Relaxed surfaces of CsAlSi (P4/nmm)

Miller indices refer to the conventional cell with roughly a = 4.4 Å, c = 9.8 Å. A slab's termination, or an adsorbate's site, needn't be the most stable one. Unless it was free, the lattice is the bulk crystal's, which may come from another functional.

A (001) slab (4 Al, 4 Cs and 4 Si atoms), relaxed in r2SCAN:
12
Lattice="4.3124 0 0 0 4.3124 0 0 0 32.2843" pbc="T T F"
Cs 3.234 3.234 8.128
Si 1.078 1.078 9.999
Al 3.234 1.078 11.431
Al 1.078 3.234 11.431
Si 3.234 3.234 12.877
Cs 1.078 1.078 14.678
Cs 3.234 3.234 17.606
Si 1.078 1.078 19.408
Al 3.234 1.078 20.853
Al 1.078 3.234 20.853
Si 3.234 3.234 22.286
Cs 1.078 1.078 24.156
